Relaxed structures: R3m NiS(02-21) on F-43m InP(110)

3 cells of NiS(02-21) on 4 of InP(110), with [10-1-2] along [001]; the film is strained by +1.5% and −1.1% in the plane and +0.1% along its normal. The learned potential PET-MAD placed the film on the substrate, for up to three pairs of terminations. DFT then relaxed up to 6 Å on each side of the interface, with the rest of the substrate held and the rest of the film rigid, and the same atoms of each slab alone.

The interface (44 In, 45 Ni, 44 P and 45 S atoms), relaxed in r2SCAN+rVV10:
178
Lattice="0 5.886 0 -16.6482 0 0 0 0 48" pbc="T T F"
P -14.569 4.235 7.08
P -10.407 4.235 7.08
P -6.245 4.235 7.08
P -2.083 4.235 7.08
In -12.489 5.468 7.741
In -8.327 5.468 7.741
In -4.165 5.468 7.741
In -0.003 5.468 7.741
In -14.565 2.93 9.301
In -10.403 2.93 9.301
In -6.24 2.93 9.301
In -2.079 2.93 9.301
P -16.646 1.466 9.401
P -12.484 1.466 9.401
P -8.322 1.466 9.401
P -4.16 1.466 9.401
P -14.566 4.383 11.435
P -10.404 4.383 11.435
P -6.242 4.383 11.435
P -2.08 4.383 11.435
In -16.646 5.865 11.495
In -12.484 5.865 11.495
In -8.322 5.865 11.495
In -4.16 5.865 11.495
P -12.486 1.472 13.541
P -8.324 1.472 13.541
P -4.162 1.472 13.541
P 0 1.472 13.541
In -14.567 2.943 13.541
In -10.405 2.943 13.541
In -6.243 2.943 13.541
In -2.081 2.943 13.541
In -12.486 0 15.622
In -8.324 0 15.622
In -4.162 0 15.622
In 0 0 15.622
P -14.567 4.415 15.622
P -10.405 4.415 15.622
P -6.243 4.415 15.622
P -2.081 4.415 15.622
P -12.486 1.472 17.703
P -8.324 1.472 17.703
P -4.162 1.472 17.703
P 0 1.472 17.703
In -14.567 2.943 17.703
In -10.405 2.943 17.703
In -6.243 2.943 17.703
In -2.081 2.943 17.703
In -12.486 0 19.784
In -8.324 0 19.784
In -4.162 0 19.784
In 0 0 19.784
P -14.567 4.415 19.784
P -10.405 4.415 19.784
P -6.243 4.415 19.784
P -2.081 4.415 19.784
P -12.486 1.472 21.865
P -8.324 1.472 21.865
P -4.162 1.472 21.865
P 0 1.472 21.865
In -14.567 2.943 21.865
In -10.405 2.943 21.865
In -6.243 2.943 21.865
In -2.081 2.943 21.865
P -14.561 4.387 23.949
P -10.379 4.412 23.932
In -16.645 5.844 23.898
In -12.479 5.837 23.897
In -4.175 5.883 23.932
In -8.296 0.008 23.972
P -6.241 4.383 23.995
P -2.087 4.413 23.962
P -16.616 1.479 25.924
P -12.465 1.404 25.96
P -4.116 1.56 25.955
In -14.509 2.874 26.009
In -10.424 2.903 25.984
P -8.331 1.476 26.084
In -2.003 2.958 26.068
In -6.248 2.949 26.156
In -4.026 5.737 27.778
In -16.589 5.837 27.899
In -12.626 5.79 27.993
P -14.624 4.269 28.09
P -10.56 4.325 28.056
P -6.236 4.602 28.095
In -8.48 5.856 28.14
P -1.963 4.323 28.22
S -13.953 1.608 29.712
S -5.187 2.291 29.698
Ni -10.685 3.074 29.854
S -10.71 0.953 30.213
Ni -15.987 1.358 30.213
Ni -5.471 4.322 30.177
S -8.691 3.544 30.297
Ni -14.742 3.629 30.254
S -3.559 5.552 30.468
Ni -1.853 4.149 30.573
S -16.36 5.157 30.554
Ni -8.785 5.779 30.749
Ni -12.704 0.191 30.847
Ni -3.326 1.827 30.782
Ni -7.095 2.02 30.799
S -1.143 2.079 31.122
S -12.206 3.976 31.143
S -6.68 5.792 31.229
Ni -9.404 2.055 31.862
Ni -3.877 4.063 32.07
Ni -15.011 5.734 32.214
S -14.914 3.552 32.508
S -1.866 4.59 32.823
S -9.406 0.051 32.909
S -13.127 0.644 32.922
S -3.879 2.028 32.891
S -7.512 2.621 32.899
Ni -12.893 2.891 33.144
Ni -11.446 4.96 33.147
Ni -5.894 1.048 33.167
Ni -1.809 0.959 33.159
Ni -0.34 2.944 33.168
Ni -7.319 4.883 33.195
S -10.696 2.897 33.614
S -16.268 0.884 33.689
S -5.128 4.903 33.674
Ni -8.005 1.005 34.496
Ni -2.462 2.957 34.475
Ni -13.515 4.951 34.508
S -2.321 0.898 35.348
S -6.014 1.57 35.344
S -13.419 2.86 35.348
S -0.465 3.532 35.344
S -7.87 4.822 35.348
S -11.564 5.494 35.344
Ni -15.462 1.932 35.65
Ni -9.913 3.894 35.65
Ni -4.363 5.856 35.65
Ni -11.363 1.836 35.652
Ni -5.813 3.798 35.652
Ni -0.264 5.76 35.652
S -9.202 1.851 36.174
S -3.653 3.813 36.174
S -14.752 5.775 36.174
Ni -0.95 1.903 36.909
Ni -12.049 3.865 36.909
Ni -6.499 5.827 36.909
S -4.527 0.499 37.827
S -11.916 1.82 37.831
S -15.626 2.462 37.827
S -6.367 3.782 37.831
S -10.077 4.424 37.827
S -0.817 5.744 37.831
Ni -9.909 0.767 38.171
Ni -13.963 0.918 38.171
Ni -4.359 2.729 38.171
Ni -8.414 2.88 38.171
Ni -15.458 4.691 38.171
Ni -2.864 4.842 38.171
S -7.742 0.818 38.519
S -2.192 2.78 38.519
S -13.291 4.742 38.519
Ni -16.081 0.83 39.488
Ni -10.531 2.792 39.488
Ni -4.982 4.753 39.488
Ni -2.797 1.665 40.311
Ni -6.887 1.762 40.308
Ni -13.896 3.627 40.311
Ni -1.337 3.724 40.308
Ni -8.347 5.589 40.311
Ni -12.436 5.686 40.308
S -10.434 0.698 40.379
S -14.074 1.44 40.375
S -4.885 2.66 40.379
S -8.525 3.402 40.375
S -15.984 4.622 40.379
S -2.976 5.364 40.375
S -0.769 1.774 40.951
S -11.868 3.736 40.951
S -6.319 5.698 40.951

The strained slab of R3m NiS(02-21) alone (45 Ni and 45 S atoms), relaxed in r2SCAN+rVV10:
90
Lattice="0 5.886 0 -16.6482 0 0 0 0 25.6" pbc="T T F"
S -2.728 0 7.136
S -13.827 1.962 7.137
S -8.277 3.929 7.134
S -10.553 1.307 7.713
S -5.003 3.271 7.715
S -16.101 5.232 7.715
Ni -15.754 1.511 7.785
Ni -10.203 3.47 7.78
Ni -4.654 5.436 7.786
Ni -12.59 0.499 8.169
Ni -7.042 2.464 8.172
Ni -1.49 4.424 8.169
Ni -3.095 1.787 8.285
Ni -14.191 3.75 8.285
Ni -8.64 5.715 8.287
S -6.485 0.369 8.525
S -0.936 2.329 8.525
S -12.033 4.29 8.524
Ni -9.442 1.926 9.483
Ni -3.891 3.885 9.485
Ni -14.989 5.847 9.484
S -13.091 0.701 10.305
S -3.808 1.885 10.34
S -7.543 2.663 10.307
S -14.907 3.848 10.339
S -1.991 4.625 10.305
S -9.358 5.814 10.341
Ni -5.915 1.041 10.626
Ni -0.365 3.003 10.626
Ni -11.464 4.965 10.625
Ni -1.827 0.937 10.663
Ni -12.925 2.899 10.663
Ni -7.378 4.861 10.663
S -16.279 0.912 11.104
S -10.73 2.875 11.103
S -5.182 4.836 11.104
Ni -8.023 0.996 11.948
Ni -2.474 2.958 11.947
Ni -13.573 4.92 11.947
S -2.337 0.893 12.82
S -6.031 1.565 12.816
S -13.436 2.855 12.82
S -0.482 3.527 12.816
S -7.887 4.817 12.82
S -11.581 5.489 12.816
Ni -11.38 1.831 13.124
Ni -15.479 1.927 13.122
Ni -5.83 3.793 13.124
Ni -9.93 3.889 13.122
Ni -0.281 5.755 13.124
Ni -4.38 5.851 13.122
S -9.219 1.847 13.646
S -3.67 3.809 13.646
S -14.769 5.771 13.646
Ni -0.967 1.898 14.381
Ni -12.066 3.86 14.381
Ni -6.516 5.822 14.381
S -4.544 0.495 15.299
S -11.933 1.815 15.303
S -15.643 2.457 15.299
S -6.384 3.777 15.303
S -10.094 4.419 15.299
S -0.834 5.739 15.303
Ni -9.926 0.762 15.643
Ni -13.98 0.913 15.643
Ni -4.376 2.724 15.643
Ni -8.431 2.875 15.643
Ni -15.475 4.686 15.643
Ni -2.881 4.837 15.643
S -7.759 0.813 15.991
S -2.209 2.775 15.991
S -13.308 4.737 15.991
Ni -16.098 0.825 16.96
Ni -10.548 2.787 16.96
Ni -4.999 4.749 16.96
S -14.091 1.435 17.847
Ni -2.814 1.66 17.783
Ni -6.904 1.758 17.78
S -8.542 3.397 17.847
Ni -13.913 3.622 17.783
Ni -1.355 3.72 17.78
S -2.993 5.36 17.847
Ni -8.364 5.584 17.783
Ni -12.453 5.682 17.78
S -10.451 0.693 17.851
S -4.902 2.655 17.851
S -16 4.617 17.851
S -0.786 1.769 18.423
S -11.885 3.731 18.423
S -6.336 5.693 18.423
